Relaxed structures: Pm-3m NbIr3(110) on Pnma Sb2S3(100)

2 cells of NbIr3(110) on 1 of Sb2S3(100), with [001] along [010]; the film is strained by +2.0% and −1.3% in the plane and +0.2% along its normal. The learned potential PET-MAD placed the film on the substrate, for up to three pairs of terminations. DFT then relaxed up to 6 Å on each side of the interface, with the rest of the substrate held and the rest of the film rigid, and the same atoms of each slab alone.

The interface (30 Ir, 10 Nb, 24 S and 16 Sb atoms), relaxed in r2SCAN+rVV10:
80
Lattice="3.8389 0 0 0 11.2201 0 0 0 50.4" pbc="T T F"
S 0.951 2.081 7.316
Sb 2.872 0.428 8.006
S 2.871 4.945 8.057
S 0.956 9.772 9.133
Sb 0.952 3.829 9.244
Sb 2.875 7.598 9.994
S 2.874 1.307 10.276
S 0.954 6.249 11.028
Sb 0.949 10.801 11.369
S 2.873 9.023 12.044
S 0.96 3.47 13.047
Sb 2.879 5.224 13.699
S 2.879 0.681 13.971
S 0.96 6.979 14.819
Sb 0.96 1.948 15.064
Sb 2.879 9.272 15.72
S 2.879 4.241 15.965
S 0.96 10.539 16.813
Sb 0.96 5.997 17.085
S 2.879 7.751 17.737
S 0.96 2.14 18.768
Sb 2.879 0.387 19.421
S 2.879 4.929 19.692
S 0.96 9.851 20.541
Sb 0.96 3.662 20.786
Sb 2.879 7.558 21.441
S 2.879 1.369 21.686
S 0.96 6.291 22.535
Sb 0.96 10.834 22.807
S 2.879 9.08 23.459
S 0.974 3.398 24.463
Sb 2.93 5.31 25.029
S 2.885 0.449 25.653
S 0.973 6.981 26.065
Sb 0.966 1.897 26.426
S 2.896 4.313 27.323
Sb 0.972 5.985 28.3
S 2.891 8.061 28.909
Sb 0.969 10.731 29.333
S 0.971 3.016 29.912
Ir 2.889 9.629 30.827
Nb 2.888 1.207 30.913
Ir 2.89 4.071 30.962
Nb 2.889 6.783 30.953
Ir 0.97 2.639 32.249
Ir 0.97 5.465 32.215
Ir 0.969 8.219 32.218
Ir 0.969 11.033 32.172
Ir 2.889 1.205 33.541
Ir 2.889 6.826 33.647
Nb 2.889 9.602 33.617
Nb 2.889 4.053 33.66
Ir 0.97 2.617 34.982
Ir 0.97 5.438 35.005
Ir 0.97 8.233 34.988
Ir 0.969 11.026 34.963
Nb 2.889 1.215 36.373
Ir 2.889 4.021 36.373
Nb 2.889 6.825 36.373
Ir 2.889 9.631 36.373
Ir 0.97 2.619 37.748
Ir 0.97 8.229 37.748
Ir 0.969 5.423 37.752
Ir 0.969 11.033 37.752
Ir 2.889 1.217 39.11
Nb 2.889 4.024 39.146
Ir 2.889 6.827 39.11
Nb 2.889 9.633 39.146
Ir 0.97 2.615 40.482
Ir 0.969 5.425 40.481
Ir 0.97 8.225 40.482
Ir 0.969 11.034 40.481
Ir 2.891 4.022 41.84
Ir 2.891 9.632 41.84
Nb 2.89 1.221 41.959
Nb 2.89 6.831 41.959
Ir 0.97 2.605 43.119
Ir 0.972 5.44 43.117
Ir 0.97 8.215 43.119
Ir 0.972 11.05 43.117

The strained slab of Pm-3m NbIr3(110) alone (30 Ir and 10 Nb atoms), relaxed in r2SCAN+rVV10:
40
Lattice="3.8389 0 0 0 11.2201 0 0 0 25.6" pbc="T T F"
Ir 2.887 4.021 6.745
Ir 2.886 9.632 6.745
Nb 2.887 1.218 6.762
Nb 2.887 6.827 6.762
Ir 0.967 2.607 7.879
Ir 0.967 5.436 7.88
Ir 0.967 8.217 7.88
Ir 0.967 11.046 7.88
Ir 2.887 1.217 9.323
Ir 2.887 6.827 9.323
Nb 2.887 4.023 9.373
Nb 2.887 9.633 9.373
Ir 0.967 2.614 10.72
Ir 0.967 5.43 10.721
Ir 0.967 8.225 10.72
Ir 0.967 11.04 10.721
Nb 2.887 1.216 12.108
Ir 2.887 4.022 12.108
Nb 2.887 6.826 12.108
Ir 2.887 9.632 12.108
Ir 0.968 2.62 13.483
Ir 0.967 5.424 13.487
Ir 0.968 8.23 13.483
Ir 0.967 11.034 13.487
Ir 2.887 1.218 14.846
Ir 2.887 6.828 14.846
Nb 2.887 4.025 14.881
Nb 2.887 9.635 14.881
Ir 0.968 2.616 16.217
Ir 0.967 5.426 16.216
Ir 0.968 8.226 16.217
Ir 0.967 11.036 16.216
Ir 2.889 4.023 17.575
Ir 2.889 9.633 17.575
Nb 2.888 1.223 17.694
Nb 2.888 6.833 17.694
Ir 0.968 2.606 18.854
Ir 0.97 5.441 18.852
Ir 0.968 8.216 18.854
Ir 0.97 11.051 18.852

The interface (30 Ir, 10 Nb, 24 S and 16 Sb atoms), relaxed in r2SCAN+rVV10:
80
Lattice="3.8389 0 0 0 11.2201 0 0 0 50.4" pbc="T T F"
S 0.951 2.081 7.63
Sb 2.872 0.428 8.32
S 2.871 4.945 8.371
S 0.956 9.772 9.447
Sb 0.952 3.829 9.558
Sb 2.875 7.598 10.308
S 2.874 1.307 10.59
S 0.954 6.249 11.342
Sb 0.949 10.801 11.683
S 2.873 9.023 12.358
S 0.96 3.47 13.361
Sb 2.879 5.224 14.013
S 2.879 0.681 14.285
S 0.96 6.979 15.133
Sb 0.96 1.948 15.378
Sb 2.879 9.272 16.034
S 2.879 4.241 16.279
S 0.96 10.539 17.127
Sb 0.96 5.997 17.399
S 2.879 7.751 18.051
S 0.96 2.14 19.082
Sb 2.879 0.387 19.734
S 2.879 4.929 20.006
S 0.96 9.851 20.855
Sb 0.96 3.662 21.1
Sb 2.879 7.558 21.755
S 2.879 1.369 22
S 0.96 6.291 22.849
Sb 0.96 10.834 23.121
S 2.879 9.08 23.773
S 0.96 3.683 24.807
S 2.872 0.887 25.471
Sb 2.848 5.498 25.646
Sb 0.949 2.317 26.819
S 0.955 6.918 26.876
Sb 2.922 10.18 26.962
S 2.871 4.01 27.711
S 2.627 0.492 28.964
Sb 1.152 6.051 29.321
S 0.533 8.943 29.644
Ir 3.053 7.337 30.734
Ir 3.004 1.833 30.842
Ir 3.034 4.553 30.806
Ir 2.98 10.341 30.821
Nb 1.101 3.213 32.054
Nb 1.069 8.891 32.09
Ir 1.071 0.436 32.2
Ir 1.11 6.04 32.159
Ir 2.983 1.839 33.537
Ir 3.009 4.64 33.517
Ir 3.02 7.436 33.493
Ir 3.007 10.219 33.507
Nb 1.082 0.435 34.853
Ir 1.081 3.235 34.887
Nb 1.092 6.035 34.854
Ir 1.087 8.839 34.882
Ir 3.007 1.83 36.245
Ir 3.007 4.634 36.249
Ir 3.007 7.44 36.245
Ir 3.007 10.244 36.249
Ir 1.087 0.427 37.624
Nb 1.088 3.231 37.624
Ir 1.087 6.037 37.624
Nb 1.088 8.841 37.624
Ir 3.007 1.829 39.003
Ir 3.008 4.63 39
Ir 3.007 7.439 39.003
Ir 3.008 10.24 39
Nb 1.088 0.427 40.376
Ir 1.086 3.229 40.39
Nb 1.088 6.037 40.376
Ir 1.086 8.839 40.39
Ir 3.007 1.847 41.821
Ir 3.007 4.611 41.822
Ir 3.007 7.457 41.821
Ir 3.007 10.221 41.822
Ir 1.088 0.42 42.975
Nb 1.089 3.233 42.982
Ir 1.088 6.03 42.975
Nb 1.089 8.843 42.982

The strained slab of Pm-3m NbIr3(110) alone (30 Ir and 10 Nb atoms), relaxed in r2SCAN+rVV10:
40
Lattice="3.8389 0 0 0 11.2201 0 0 0 25.6" pbc="T T F"
Ir 3.019 1.88 6.751
Ir 3.019 4.618 6.751
Ir 3.019 7.49 6.751
Ir 3.019 10.228 6.75
Nb 1.1 3.249 7.934
Nb 1.1 8.859 7.934
Ir 1.1 0.444 8.017
Ir 1.1 6.054 8.017
Ir 3.019 1.836 9.403
Ir 3.019 4.662 9.404
Ir 3.019 7.446 9.403
Ir 3.019 10.272 9.404
Nb 1.1 0.443 10.726
Nb 1.1 6.053 10.726
Ir 1.1 3.248 10.757
Ir 1.1 8.858 10.757
Ir 3.019 1.845 12.114
Ir 3.019 4.65 12.118
Ir 3.019 7.456 12.114
Ir 3.019 10.26 12.118
Ir 1.099 0.443 13.493
Nb 1.1 3.247 13.494
Ir 1.099 6.053 13.493
Nb 1.1 8.857 13.494
Ir 3.019 1.845 14.872
Ir 3.02 4.646 14.87
Ir 3.019 7.455 14.872
Ir 3.02 10.256 14.87
Nb 1.1 0.443 16.246
Nb 1.1 6.053 16.246
Ir 1.099 3.245 16.26
Ir 1.099 8.855 16.26
Ir 3.019 1.862 17.691
Ir 3.019 4.627 17.692
Ir 3.019 7.473 17.691
Ir 3.019 10.237 17.692
Ir 1.1 0.436 18.845
Ir 1.1 6.046 18.845
Nb 1.101 3.249 18.851
Nb 1.101 8.859 18.851
